Relaxed structures: P212121 BaGeO3(001) on R-3c AlF3(0001)

3 cells of BaGeO3(001) on 4 of AlF3(0001), with [100] along [11-20]; the film is strained by +4.4% and −2.9% in the plane and −0.2% along its normal. The learned potential PET-MAD placed the film on the substrate, for up to three pairs of terminations. DFT then relaxed up to 6 Å on each side of the interface, with the rest of the substrate held and the rest of the film rigid, and the same atoms of each slab alone.

The strained slab of P212121 BaGeO3(001) alone (18 Ba, 18 Ge and 54 O atoms), relaxed in r2SCAN+rVV10:
90
Lattice="-2.3976 4.1527 0 -14.3854 -8.3054 0 0 0 30.24" pbc="T T F"
O -12.351 -4.556 6.593
O -7.556 -1.788 6.593
O -2.762 0.98 6.592
Ba -12.201 -1.821 7.046
Ba -7.406 0.947 7.046
Ba -2.611 3.716 7.045
O -14.844 -6.004 7.621
O -10.048 -3.236 7.623
O -5.253 -0.467 7.623
Ge -13.226 -5.429 7.757
Ge -8.431 -2.661 7.758
Ge -3.636 0.107 7.757
O -12.318 -6.994 8.081
O -7.522 -4.226 8.081
O -2.727 -1.457 8.08
O -13.118 -4.693 9.425
O -8.322 -1.925 9.426
O -3.526 0.844 9.425
Ge -13.932 -3.099 9.685
O -12.616 -1.976 9.746
Ge -9.137 -0.33 9.685
O -7.821 0.792 9.747
Ge -4.342 2.438 9.684
O -3.025 3.561 9.745
Ba -15.206 -6.341 10.48
Ba -10.411 -3.573 10.48
Ba -5.616 -0.804 10.48
O -15.024 -3.301 10.992
O -10.228 -0.534 10.992
O -5.433 2.235 10.992
O -11.471 -3.944 12.855
O -6.675 -1.175 12.855
O -1.88 1.593 12.855
Ba -14.127 -2.658 13.359
Ba -9.332 0.11 13.359
Ba -4.537 2.879 13.359
O -13.849 -5.368 14.013
O -9.054 -2.599 14.013
O -4.259 0.169 14.013
Ge -15.476 -5.914 14.155
Ge -10.681 -3.146 14.155
Ge -5.886 -0.377 14.155
O -16.443 -4.407 14.475
O -11.648 -1.638 14.475
O -6.853 1.13 14.475
O -10.849 -3.94 15.771
O -6.054 -1.171 15.771
O -1.259 1.597 15.771
Ge -10.018 -5.524 16.091
Ge -5.223 -2.756 16.091
Ge -0.428 0.013 16.091
O -13.74 -2.463 16.238
O -8.945 0.306 16.238
O -4.15 3.074 16.238
Ba -13.529 -5.048 16.885
Ba -8.734 -2.279 16.885
Ba -3.939 0.489 16.885
O -16.096 -3.92 17.38
O -11.301 -1.152 17.38
O -6.506 1.617 17.38
O -12.509 -4.62 19.249
O -7.714 -1.852 19.249
O -2.919 0.917 19.249
Ba -12.187 -1.821 19.763
Ba -7.392 0.948 19.763
Ba -2.596 3.716 19.763
O -14.86 -6.044 20.491
O -10.065 -3.276 20.491
O -5.27 -0.507 20.491
Ge -13.23 -5.463 20.558
Ge -8.435 -2.695 20.558
Ge -3.64 0.074 20.558
O -12.257 -6.967 20.813
O -7.462 -4.198 20.813
O -2.667 -1.43 20.813
O -13.066 -4.661 22.164
O -8.271 -1.893 22.164
O -3.476 0.876 22.164
Ge -13.972 -3.096 22.488
Ge -9.177 -0.328 22.488
Ge -4.381 2.441 22.488
O -12.669 -1.982 22.637
O -7.874 0.787 22.637
O -3.079 3.555 22.637
Ba -15.194 -6.327 23.204
Ba -10.399 -3.559 23.204
Ba -5.604 -0.79 23.204
O -15.181 -3.428 23.634
O -10.386 -0.66 23.634
O -5.591 2.109 23.634

The interface (36 Al, 18 Ba, 108 F, 18 Ge and 54 O atoms), relaxed in r2SCAN+rVV10:
234
Lattice="-2.3976 4.1527 0 -14.3854 -8.3054 0 0 0 51.2" pbc="T T F"
F -14.351 -2.751 6.653
F -7.158 1.402 6.653
F -9.265 -1.858 6.862
F -2.073 2.295 6.862
F -10.653 -4.075 7.25
F -3.46 0.077 7.25
Al -9.764 -2.899 8.037
Al -2.571 1.254 8.037
Al -11.97 -6.89 8.263
Al -4.777 -2.737 8.263
F -13.493 -6.656 9.066
F -13.924 -4.217 9.054
F -11.104 -2.469 9.149
F -6.3 -2.504 9.066
F -6.731 -0.065 9.054
F -3.912 1.683 9.149
F -11.05 -5.789 9.211
F -9.034 -4.127 9.178
F -8.706 -1.702 9.238
F -3.857 -1.637 9.211
F -1.841 0.026 9.178
F -1.513 2.45 9.238
Al -14.464 -5.567 10.191
Al -9.55 -5.494 10.216
Al -7.271 -1.414 10.191
Al -2.357 -1.341 10.216
F -12.968 -5.261 11.203
F -15.326 -4.387 11.238
F -12.49 -2.757 11.233
F -5.776 -1.108 11.203
F -8.133 -0.234 11.238
F -5.297 1.395 11.233
F -14.863 -6.929 11.27
F -10.54 -4.408 11.255
F -7.67 -2.777 11.27
F -10.525 -1.119 11.27
F -3.347 -0.256 11.255
F -3.332 3.034 11.27
Al -16.774 -4.154 12.303
Al -11.998 -4.149 12.28
Al -9.582 -0.001 12.303
Al -4.805 0.003 12.28
F -13.429 -7.194 13.334
F -11.503 -5.537 13.334
F -13.429 -3.88 13.334
F -8.634 -3.88 13.334
F -11.031 -3.041 13.334
F -6.236 -3.041 13.334
F -9.106 -1.384 13.334
F -4.311 -1.384 13.334
F -6.236 0.273 13.334
F -1.441 0.272 13.334
F -3.839 1.112 13.334
F -1.913 2.768 13.334
Al -11.988 -6.921 14.374
Al -9.59 -2.769 14.374
Al -4.795 -2.768 14.374
Al -2.398 1.384 14.374
F -12.944 -5.81 15.414
F -14.87 -4.153 15.414
F -10.075 -4.153 15.414
F -12.944 -2.496 15.414
F -8.149 -2.496 15.414
F -10.547 -1.657 15.414
F -5.752 -1.657 15.414
F -7.677 0 15.414
F -2.882 0 15.414
F -5.752 1.657 15.414
F -0.957 1.657 15.414
F -3.354 2.496 15.414
Al -14.385 -5.537 16.454
Al -9.59 -5.537 16.454
Al -7.193 -1.384 16.454
Al -2.398 -1.384 16.454
F -13.901 -6.921 17.494
F -15.826 -5.264 17.494
F -11.031 -5.264 17.494
F -13.429 -4.425 17.494
F -8.634 -4.425 17.494
F -11.503 -2.769 17.494
F -6.708 -2.768 17.494
F -8.634 -1.112 17.494
F -3.839 -1.112 17.494
F -6.236 -0.272 17.494
F -1.441 -0.272 17.494
F -4.311 1.384 17.494
Al -11.988 -4.153 18.534
Al -7.193 -4.153 18.534
Al -4.795 0 18.534
Al 0 0 18.534
F -12.472 -5.537 19.574
F -15.342 -3.88 19.574
F -10.547 -3.88 19.574
F -12.944 -3.041 19.574
F -8.149 -3.041 19.574
F -10.075 -1.384 19.574
F -5.28 -1.384 19.574
F -8.149 0.272 19.574
F -3.354 0.272 19.574
F -5.752 1.112 19.574
F -0.956 1.112 19.574
F -2.882 2.768 19.574
Al -11.967 -6.903 20.6
Al -4.832 -2.77 20.617
Al -2.395 1.378 20.598
Al -9.587 -2.77 20.668
F -13.491 -6.741 21.577
F -13.887 -4.172 21.575
F -6.28 -2.416 21.584
F -3.808 -1.64 21.572
F -1.836 -0.01 21.62
F -11.026 -5.827 21.672
F -11.034 -2.483 21.713
F -6.826 0.057 21.739
F -3.823 1.636 21.669
F -1.453 2.509 21.659
F -9.143 -4.155 21.761
F -8.646 -1.691 21.768
Al -14.328 -5.537 22.588
Al -2.425 -1.383 22.626
Al -11.986 -1.405 22.83
Al -7.174 -1.39 22.802
F -12.85 -5.393 23.5
F -5.563 -1.038 23.535
F -3.3 -0.208 23.596
F -15.264 -4.379 23.679
F -12.605 -2.868 23.713
F -14.933 -6.845 23.751
F -7.286 -2.827 23.822
F -5.358 1.495 23.761
F -3.354 3.004 23.75
F -10.634 -4.584 23.92
F -10.556 -1.2 23.929
F -8.124 -0.518 24.052
Al -14.352 -8.279 24.486
Al -4.744 0.105 24.654
Al -12.174 -4.214 24.785
Al -7.254 -4.144 25.049
F -8.78 -3.558 25.562
F -13.47 -4.856 25.669
F -3.633 0.817 25.712
F -5.849 -0.388 25.831
F -11.452 -3.294 25.984
F -14.252 -8.169 26.095
O -8.944 -0.099 26.646
O -11.888 -6.795 27.492
O -4.625 2.794 27.699
Ba -9.739 -3.06 27.929
Ba -14.332 -5.742 28.027
Ba -4.585 -0.103 28.105
Ge -8.216 0.224 28.231
O -11.729 -1.359 28.54
O -6.994 1.388 28.461
O -7.513 -1.374 28.634
Ge -13.08 -2.441 28.654
O -16.505 -4.104 28.819
Ge -3.422 3.085 28.85
O -12.21 -4.017 29.003
O -2.538 1.5 29.148
O -6.948 -3.769 29.621
O -11.328 -6.295 30.337
Ge -7.592 -2.183 30.259
O -1.787 -0.846 30.501
Ge -12.317 -4.808 30.62
O -9.207 -2.648 30.625
O -13.925 -5.398 30.77
Ge -2.671 0.711 30.756
O -4.307 0.169 30.928
Ba -11.281 -1.201 31.362
Ba -6.47 1.61 31.363
Ba -16.028 -3.952 31.459
O -6.693 -1.477 31.547
O -11.546 -3.957 31.903
O -1.861 1.568 32
O -15.149 -3.239 33.749
O -10.354 -0.47 33.749
O -5.559 2.298 33.749
Ba -12.537 -4.448 34.252
Ba -7.742 -1.679 34.252
Ba -2.947 1.089 34.252
O -12.727 -1.891 34.906
O -7.932 0.877 34.906
O -3.137 3.646 34.906
Ge -13.838 -7.676 35.048
Ge -9.043 -4.907 35.048
Ge -4.247 -2.139 35.048
O -14.66 -6.085 35.368
O -9.865 -3.317 35.368
O -5.07 -0.548 35.368
O -15.464 -3.775 36.665
O -10.668 -1.007 36.665
O -5.873 1.762 36.665
Ge -14.507 -5.287 36.985
Ge -9.712 -2.518 36.985
Ge -4.917 0.25 36.985
O -12.9 -4.686 37.132
O -8.104 -1.917 37.132
O -3.309 0.851 37.132
Ba -10.767 -6.161 37.778
Ba -5.972 -3.392 37.778
Ba -1.176 -0.624 37.778
O -15.255 -6.143 38.274
O -10.46 -3.374 38.274
O -5.665 -0.606 38.274
O -14.045 -2.678 40.143
O -9.25 0.091 40.143
O -4.454 2.859 40.143
Ba -14.233 -5.71 40.656
Ba -9.437 -2.941 40.656
Ba -4.642 -0.173 40.656
O -16.431 -4.122 41.384
O -11.636 -1.353 41.384
O -6.841 1.415 41.384
Ge -12.954 -2.475 41.452
Ge -8.159 0.293 41.452
Ge -3.364 3.062 41.452
O -12.139 -4.069 41.706
O -7.343 -1.301 41.706
O -2.548 1.467 41.706
O -11.333 -6.368 43.057
O -6.538 -3.6 43.057
O -1.743 -0.831 43.057
Ge -12.236 -4.802 43.382
Ge -7.441 -2.033 43.382
Ge -2.645 0.735 43.382
O -13.852 -5.372 43.531
O -9.056 -2.604 43.531
O -4.261 0.165 43.531
Ba -16.019 -3.974 44.097
Ba -11.224 -1.206 44.097
Ba -6.428 1.563 44.097
O -11.343 -3.92 44.528
O -6.548 -1.152 44.528
O -1.753 1.617 44.528
